Relaxed structures from a DFT study of the Σ51 (117)[1-10] symmetric tilt grain boundary in bcc Mo

They can include metastable forms and reference structures, such as a clean host or a free molecule. Learned potentials proposed many of the starting structures, and made any amorphous part.

One form of the boundary (Mo238), relaxed in r2SCAN:
238
Lattice="8.9117 0 0 -2.2279 15.9106 0 0 0 26.7" pbc="T T T"
Mo 7.795 3.609 0.007
Mo 5.566 12.653 0.143
Mo 1.116 12.66 0.159
Mo 1.115 5.799 0.431
Mo 5.566 5.81 0.401
Mo -1.117 14.841 0.593
Mo 3.343 14.843 0.599
Mo -1.115 7.977 0.835
Mo 3.342 7.976 0.837
Mo 3.34 1.111 1.055
Mo 7.799 1.111 1.067
Mo 5.567 10.153 1.242
Mo 1.117 10.141 1.273
Mo 1.114 3.297 1.528
Mo 5.567 3.292 1.513
Mo -1.112 12.345 1.67
Mo 3.341 12.348 1.683
Mo 3.338 5.488 1.959
Mo 7.801 5.493 1.964
Mo 1.116 14.543 2.14
Mo 5.568 14.54 2.138
Mo 1.117 7.651 2.428
Mo 5.565 7.662 2.387
Mo 1.114 0.813 2.626
Mo 5.57 0.788 2.624
Mo -1.113 9.823 2.794
Mo 3.341 9.845 2.811
Mo 3.337 2.984 3.021
Mo 7.802 2.984 3.026
Mo 1.114 12.033 3.177
Mo 5.571 12.034 3.17
Mo 5.567 5.189 3.448
Mo 1.116 5.182 3.543
Mo -1.114 14.243 3.692
Mo 3.342 14.234 3.71
Mo 7.8 7.348 3.991
Mo 3.339 7.355 3.997
Mo 3.339 0.497 4.178
Mo 7.801 0.495 4.184
Mo 5.572 9.514 4.332
Mo 1.112 9.472 4.358
Mo 5.57 2.642 4.517
Mo 1.115 2.729 4.596
Mo -1.111 11.738 4.659
Mo 3.341 11.787 4.715
Mo 3.338 4.908 5.006
Mo 7.801 4.904 5.007
Mo 1.013 13.948 5.204
Mo 5.67 13.948 5.205
Mo 5.571 7.098 5.53
Mo 5.569 0.044 5.836
Mo 1.115 0.185 5.764
Mo 1.113 6.882 5.833
Mo -1.098 9.177 5.9
Mo 3.325 9.186 5.889
Mo 3.361 2.365 6.014
Mo 7.779 2.363 6.014
Mo 1.072 11.4 6.103
Mo 5.615 11.407 6.103
Mo 5.568 4.594 6.328
Mo -1.114 13.721 6.953
Mo 3.28 0.043 7.518
Mo 7.859 0.04 7.516
Mo 5.569 2.101 7.506
Mo 1.116 2.198 7.52
Mo -0.183 4.583 7.511
Mo 2.411 4.588 7.511
Mo 3.48 6.845 7.501
Mo 7.666 6.833 7.499
Mo 1.113 8.966 7.511
Mo 5.576 9.014 7.512
Mo -1.107 11.169 7.55
Mo 3.341 11.183 7.515
Mo 2.103 13.623 7.523
Mo 4.568 13.628 7.524
Mo 5.569 4.564 8.698
Mo 3.358 2.337 9.005
Mo 7.783 2.334 9.004
Mo 1.097 11.371 8.952
Mo 5.593 11.38 8.951
Mo -1.094 9.135 9.135
Mo 3.328 9.164 9.125
Mo 5.569 0.028 9.165
Mo 1.114 0.106 9.182
Mo 1.12 6.852 9.185
Mo 5.569 7.065 9.49
Mo 1.004 13.919 9.809
Mo 5.68 13.921 9.806
Mo 3.333 4.873 10.008
Mo 7.809 4.87 10.007
Mo 3.342 11.744 10.317
Mo 1.116 2.684 10.428
Mo -1.109 11.707 10.377
Mo 5.571 2.604 10.5
Mo 1.117 9.432 10.67
Mo 5.569 9.476 10.698
Mo 3.333 0.45 10.827
Mo 7.808 0.448 10.823
Mo 3.338 7.317 11.021
Mo 7.802 7.314 11.028
Mo -1.112 14.203 11.328
Mo 3.343 14.191 11.285
Mo 1.114 5.142 11.478
Mo 5.57 5.154 11.575
Mo 1.117 11.999 11.856
Mo 5.571 11.999 11.864
Mo 3.339 2.938 11.996
Mo 7.8 2.94 11.992
Mo -1.112 9.785 12.233
Mo 3.342 9.8 12.216
Mo 5.573 0.744 12.381
Mo 1.113 0.773 12.374
Mo 1.116 7.612 12.596
Mo 5.569 7.622 12.637
Mo 1.113 14.506 12.869
Mo 5.573 14.5 12.87
Mo 3.339 5.449 13.06
Mo 7.802 5.448 13.056
Mo 3.342 12.31 13.335
Mo -1.111 12.302 13.357
Mo 1.118 3.257 13.493
Mo 5.567 3.251 13.509
Mo 1.118 10.101 13.751
Mo 5.568 10.112 13.781
Mo 3.341 1.068 13.949
Mo 7.801 1.069 13.943
Mo 3.342 7.934 14.187
Mo 7.799 7.934 14.185
Mo -1.115 14.799 14.417
Mo 3.344 14.8 14.405
Mo 1.117 5.757 14.592
Mo 5.567 5.769 14.623
Mo 1.117 12.619 14.863
Mo 5.569 12.613 14.878
Mo 3.343 3.563 15.033
Mo 7.796 3.566 15.02
Mo -1.117 10.417 15.314
Mo 3.346 10.423 15.309
Mo 1.116 1.371 15.488
Mo 5.568 1.367 15.49
Mo 1.119 8.249 15.737
Mo 5.566 8.259 15.779
Mo 1.114 15.122 15.974
Mo 5.57 15.098 15.976
Mo 7.797 6.087 16.144
Mo 3.343 6.066 16.161
Mo -1.118 12.927 16.376
Mo 3.347 12.927 16.371
Mo 1.113 3.877 16.52
Mo 5.57 3.878 16.527
Mo 1.117 10.722 16.798
Mo 5.568 10.729 16.893
Mo 7.797 1.668 17.042
Mo 3.341 1.676 17.06
Mo -1.116 8.563 17.341
Mo 3.345 8.556 17.347
Mo -1.118 15.416 17.534
Mo 3.345 15.414 17.528
Mo 1.111 6.396 17.682
Mo 5.572 6.439 17.708
Mo 5.569 13.181 17.946
Mo 1.114 13.269 17.867
Mo 7.795 4.173 18.009
Mo 3.343 4.124 18.065
Mo -1.117 11.007 18.357
Mo 3.346 11.003 18.356
Mo 1.014 1.963 18.555
Mo 5.67 1.963 18.554
Mo 1.113 8.813 18.88
Mo 5.569 15.726 19.114
Mo 3.359 6.724 19.24
Mo 7.781 6.734 19.25
Mo 5.571 9.029 19.183
Mo 1.114 15.867 19.186
Mo -1.095 13.548 19.364
Mo 3.322 13.545 19.364
Mo 1.069 4.504 19.453
Mo 5.612 4.511 19.453
Mo 1.116 11.317 19.678
Mo 7.798 2.189 20.303
Mo -0.982 9.078 20.849
Mo 2.116 2.283 20.874
Mo 4.581 2.288 20.873
Mo 3.342 4.728 20.865
Mo 7.791 4.741 20.9
Mo 1.108 6.896 20.862
Mo 5.571 6.945 20.861
Mo 3.204 9.065 20.851
Mo 4.273 11.323 20.861
Mo 6.867 11.328 20.861
Mo 5.568 13.713 20.87
Mo 1.115 13.81 20.856
Mo -1.175 15.87 20.866
Mo 3.404 15.867 20.868
Mo 1.115 11.346 22.048
Mo 1.091 4.531 22.301
Mo 5.587 4.539 22.302
Mo -1.099 13.576 22.354
Mo 3.326 13.573 22.355
Mo 3.356 6.747 22.475
Mo 7.778 6.776 22.485
Mo 5.564 9.059 22.535
Mo 5.569 15.805 22.532
Mo 1.114 15.882 22.516
Mo 1.115 8.845 22.84
Mo 1.004 1.989 23.156
Mo 5.68 1.991 23.159
Mo -1.125 11.04 23.357
Mo 3.351 11.038 23.358
Mo 3.342 4.167 23.667
Mo 7.793 4.203 23.727
Mo 5.568 13.226 23.778
Mo 1.113 13.307 23.85
Mo 1.115 6.435 24.048
Mo 5.566 6.479 24.02
Mo -1.124 15.462 24.173
Mo 3.351 15.461 24.177
Mo -1.118 8.597 24.378
Mo 3.345 8.594 24.371
Mo 3.341 1.719 24.635
Mo 7.796 1.708 24.678
Mo 5.57 10.769 24.828
Mo 1.114 10.756 24.925
Mo 1.113 3.912 25.214
Mo 5.567 3.912 25.206
Mo -1.117 12.971 25.342
Mo 3.345 12.972 25.346
Mo 3.341 6.111 25.566
Mo 7.795 6.125 25.583
Mo 5.571 15.137 25.724
Mo 1.111 15.167 25.731
Mo 5.568 8.299 25.946
Mo 1.114 8.288 25.987
Mo 1.111 1.411 26.22
Mo 5.571 1.405 26.219
Mo -1.118 10.462 26.406
Mo 3.345 10.462 26.41
Mo 3.342 3.6 26.685

The cleaved cell (Mo122), relaxed in r2SCAN:
122
Lattice="4.4559 0 0 -2.2279 15.9106 0 0 0 40.493" pbc="T T F"
Mo 3.342 0.822 6.987
Mo 3.342 7.828 7.19
Mo -1.114 14.944 7.296
Mo 1.114 5.682 7.617
Mo 1.114 12.532 7.778
Mo 3.342 3.363 8.008
Mo -1.114 10.159 8.176
Mo 1.114 1.255 8.327
Mo 1.114 8.079 8.504
Mo 1.114 14.948 8.715
Mo 3.342 5.951 8.929
Mo -1.114 12.786 9.084
Mo 1.114 3.775 9.391
Mo 1.114 10.62 9.545
Mo 3.342 1.603 9.878
Mo -1.114 8.44 10.105
Mo -1.114 15.286 10.297
Mo 1.114 6.252 10.56
Mo 1.114 13.085 10.739
Mo 3.342 4.073 11.024
Mo -1.114 10.927 11.165
Mo 1.114 1.897 11.406
Mo 1.114 8.741 11.605
Mo 1.114 15.596 11.81
Mo 3.342 6.547 12.068
Mo -1.114 13.396 12.217
Mo 1.114 4.374 12.532
Mo 1.114 11.224 12.671
Mo 3.342 2.211 12.971
Mo -1.114 9.047 13.181
Mo 1.114 0.018 13.359
Mo 1.114 6.863 13.623
Mo 1.114 13.717 13.762
Mo 3.342 4.697 14.127
Mo -1.114 11.537 14.253
Mo 1.114 2.528 14.505
Mo 1.114 9.347 14.697
Mo 3.342 0.331 14.886
Mo 3.342 7.168 15.149
Mo -1.114 14.016 15.254
Mo 1.114 4.997 15.666
Mo 1.114 11.828 15.775
Mo 3.342 2.852 16.1
Mo -1.114 9.666 16.267
Mo 1.114 0.656 16.404
Mo 1.114 7.458 16.655
Mo 1.114 14.306 16.738
Mo 3.342 5.304 17.287
Mo -1.114 12.139 17.379
Mo 1.114 3.173 17.7
Mo 1.114 10.009 17.8
Mo 3.342 0.998 17.925
Mo 3.342 7.771 18.146
Mo -1.114 14.61 18.186
Mo 1.114 5.557 18.852
Mo 1.114 12.403 18.938
Mo 1.114 1.236 19.462
Mo 3.342 3.449 19.457
Mo 1.114 8.088 19.545
Mo -1.114 10.322 19.474
Mo 1.114 14.923 19.56
Mo -1.114 8.088 20.948
Mo -1.114 14.923 20.933
Mo 3.342 1.236 21.031
Mo 1.114 3.449 21.036
Mo 1.114 10.322 21.019
Mo 3.342 5.557 21.641
Mo -1.114 12.403 21.555
Mo 1.114 7.771 22.347
Mo 1.114 14.61 22.307
Mo 1.114 0.998 22.568
Mo -1.114 10.009 22.693
Mo 3.342 3.173 22.793
Mo 1.114 12.139 23.114
Mo 1.114 5.304 23.206
Mo 3.342 7.458 23.838
Mo -1.114 14.306 23.755
Mo 3.342 0.656 24.089
Mo 1.114 9.666 24.226
Mo 1.114 2.852 24.393
Mo -1.114 11.828 24.718
Mo 3.342 4.997 24.827
Mo 1.114 14.016 25.239
Mo 1.114 7.168 25.344
Mo 1.114 0.331 25.607
Mo -1.114 9.347 25.796
Mo 3.342 2.528 25.988
Mo 1.114 11.537 26.24
Mo 1.114 4.697 26.366
Mo -1.114 13.717 26.731
Mo 3.342 6.863 26.87
Mo 3.342 0.018 27.134
Mo 1.114 9.047 27.312
Mo 1.114 2.211 27.522
Mo -1.114 11.224 27.822
Mo 3.342 4.374 27.961
Mo 1.114 13.396 28.276
Mo 1.114 6.547 28.425
Mo -1.114 15.596 28.683
Mo -1.114 8.741 28.888
Mo 3.342 1.897 29.087
Mo 1.114 10.927 29.328
Mo 1.114 4.073 29.469
Mo -1.114 13.085 29.754
Mo 3.342 6.252 29.933
Mo 1.114 15.286 30.195
Mo 1.114 8.44 30.387
Mo 1.114 1.603 30.615
Mo -1.114 10.62 30.948
Mo 3.342 3.775 31.102
Mo 1.114 12.786 31.409
Mo 1.114 5.951 31.564
Mo -1.114 14.948 31.778
Mo -1.114 8.079 31.989
Mo 3.342 1.255 32.166
Mo 1.114 10.159 32.317
Mo 1.114 3.363 32.485
Mo -1.114 12.532 32.715
Mo 3.342 5.682 32.876
Mo 1.114 14.944 33.197
Mo 1.114 7.828 33.303
Mo 1.114 0.822 33.506

The cleaved cell (Mo122), relaxed in r2SCAN:
122
Lattice="4.4559 0 0 -2.2279 15.9106 0 0 0 40.493" pbc="T T F"
Mo -1.133 12.219 6.666
Mo 1.095 9.679 7.063
Mo 3.323 0.916 7.319
Mo 3.323 8.067 7.392
Mo -1.133 14.515 7.631
Mo 1.096 5.591 7.953
Mo 1.095 12.454 7.965
Mo 3.323 3.266 8.327
Mo -1.133 10.309 8.419
Mo 1.096 1.184 8.634
Mo 1.096 8.02 8.882
Mo 1.096 14.962 9.036
Mo 3.324 5.866 9.266
Mo -1.132 12.791 9.577
Mo 1.096 3.697 9.702
Mo 1.096 10.569 9.975
Mo 3.324 1.552 10.234
Mo -1.131 8.352 10.43
Mo -1.131 15.266 10.646
Mo 1.097 6.189 10.915
Mo 1.097 13.052 11.061
Mo 3.325 4.024 11.34
Mo -1.131 10.865 11.525
Mo 1.098 1.849 11.748
Mo 1.098 8.668 11.964
Mo 1.098 15.554 12.162
Mo 3.326 6.5 12.405
Mo -1.13 13.359 12.62
Mo 1.099 4.33 12.856
Mo 1.099 11.174 13.053
Mo 3.327 2.163 13.322
Mo -1.128 8.997 13.52
Mo -1.128 15.882 13.711
Mo 1.1 6.817 13.976
Mo 1.1 13.665 14.102
Mo 3.329 4.646 14.466
Mo -1.127 11.489 14.615
Mo 1.102 2.477 14.852
Mo 1.102 9.302 15.058
Mo 3.33 0.284 15.24
Mo 3.33 7.117 15.493
Mo -1.126 13.974 15.634
Mo 1.103 4.948 16.002
Mo 1.103 11.782 16.142
Mo 3.332 2.806 16.445
Mo -1.124 9.613 16.621
Mo 1.104 0.617 16.76
Mo 1.105 7.408 17.016
Mo 1.104 14.261 17.088
Mo 3.334 5.258 17.626
Mo -1.122 12.092 17.735
Mo 1.107 3.131 18.034
Mo 1.107 9.959 18.162
Mo 3.336 0.95 18.277
Mo 3.335 7.72 18.505
Mo -1.12 14.561 18.562
Mo 1.11 5.518 19.177
Mo 1.11 12.36 19.296
Mo 1.113 1.206 19.809
Mo 3.339 3.42 19.791
Mo -1.117 10.284 19.807
Mo 1.112 8.027 19.913
Mo 1.113 14.872 19.921
Mo -1.11 8.119 21.313
Mo -1.11 14.948 21.302
Mo 3.346 1.241 21.366
Mo 1.119 3.454 21.365
Mo 1.119 10.327 21.373
Mo -1.107 12.425 21.887
Mo 3.349 5.58 21.962
Mo 1.123 7.798 22.709
Mo 1.123 14.633 22.662
Mo 1.123 1.023 22.92
Mo -1.104 10.039 23.044
Mo 3.351 3.194 23.134
Mo 1.125 5.329 23.544
Mo 1.125 12.156 23.456
Mo -1.102 14.32 24.119
Mo 3.354 7.479 24.192
Mo 3.354 0.683 24.428
Mo 1.127 9.687 24.595
Mo 1.126 2.879 24.725
Mo -1.101 11.846 25.069
Mo 3.355 5.023 25.159
Mo 1.128 14.034 25.584
Mo 1.128 7.189 25.7
Mo 1.128 0.355 25.957
Mo -1.1 9.376 26.147
Mo 3.356 2.552 26.332
Mo 1.129 11.558 26.577
Mo 1.129 4.717 26.708
Mo -1.098 13.733 27.11
Mo 3.357 6.88 27.216
Mo 3.358 0.048 27.463
Mo 1.13 9.069 27.698
Mo 1.13 2.234 27.846
Mo -1.098 11.246 28.17
Mo 3.358 4.4 28.294
Mo 1.131 13.416 28.611
Mo 1.131 6.586 28.767
Mo -1.097 15.618 29.021
Mo -1.097 8.778 29.239
Mo 3.359 1.906 29.426
Mo 1.132 10.959 29.665
Mo 1.132 4.109 29.817
Mo -1.096 13.092 30.179
Mo 3.36 6.291 30.278
Mo 1.132 15.322 30.501
Mo 1.132 8.444 30.846
Mo 1.132 1.613 30.92
Mo -1.096 10.615 31.269
Mo 3.36 3.798 31.425
Mo 1.133 12.814 31.683
Mo 1.133 5.943 31.871
Mo -1.095 15.016 32.125
Mo -1.095 8.005 32.233
Mo 3.36 1.258 32.542
Mo 1.132 10.352 32.574
Mo 1.133 3.346 32.833
Mo 3.361 5.664 33.176
Mo 1.133 14.72 33.401
Mo 1.132 1.052 33.827
